Cd3NCl2I (Pm)

Cd3NCl2I was derived from Zn3PCl2I (Pm; itself a constructed crystal) by replacing P by N, then replacing Zn by Cd.

We optimised the atoms and lattice with plane-wave r2SCAN+rVV10 in our DFT code, keeping the symmetry. We then ran the hybrid HSE06 (our DFT code) and the hybrid DD-r2SCANH (VASP) on the result. For comparison we relaxed it with rVV10 (our DFT code).

Computing times, on virtual CPUs of a shared AMD EPYC server
Method | k-points | One run
r2SCAN+rVV10 (our DFT code) | 6×10×6 | 1.8 min on 2 CPUs
rVV10 (our DFT code) | 6×10×6 | 2.1 min on 1 CPU
r2SCAN (our DFT code) | 6×10×6 | 2 min on 1 CPU
HSE06 (our DFT code) | 6×10×6 | 98 s on 8 CPUs
DD-r2SCANH (VASP) | 3×6×3 | not given
One run is the wall time to compute the 7-atom cell from scratch, at fixed geometry with those k-points, plus any analysis of its bands, orbitals and charges, which differs between methods. One run of DD-r2SCANH (VASP) leaves out the run for its permittivity.

Spin-orbit coupling is left out of the properties listed below, though the crystal holds I. The formation energy's elemental references include the I2 molecule. DD-r2SCANH is a dielectric-dependent global hybrid on r2SCAN, whose share of exact exchange is 1/ε∞. By the cell's electronic permittivity in r2SCAN, 1/ε∞ is 21.4%.

Band gap (eV): r2SCAN+rVV10 gives 1.28, HSE06 gives 1.96, rVV10 gives 0.64, DD-r2SCANH gives 2.62
Formation energy (eV/atom): r2SCAN+rVV10 gives −0.642, rVV10 gives −0.564
Volume per atom (Å³): r2SCAN+rVV10 gives 26.21, rVV10 gives 27.44
Harmonic-mean electron mass (m_e): r2SCAN+rVV10 gives 0.208, HSE06 gives 0.232
Highest TO phonon at Γ (cm⁻¹): r2SCAN+rVV10 gives 536, rVV10 gives 496

In r2SCAN+rVV10 the gap is direct; the valence edge is mainly N p and I p. Local-orbital LDA in the program SIESTA has no result, as its relaxation didn't settle in 14 steps.

At 0 K, r2SCAN+rVV10 finds no imaginary vibration at the zone centre.

The crystal is monoclinic (Pm). Its primitive cell in extended XYZ format, in Å:
7
Lattice="6.7227 0 0.0092 0 3.9949 0 -0.471 0 6.8296" pbc="T T T"
N 4.528 0 0.869
Cl 0.224 0 4.432
Cl 1.085 1.997 0.894
Cd 5.927 0 6.686
Cd 4.947 0 2.955
Cd 3.739 1.997 0.517
I 3.341 1.997 4.301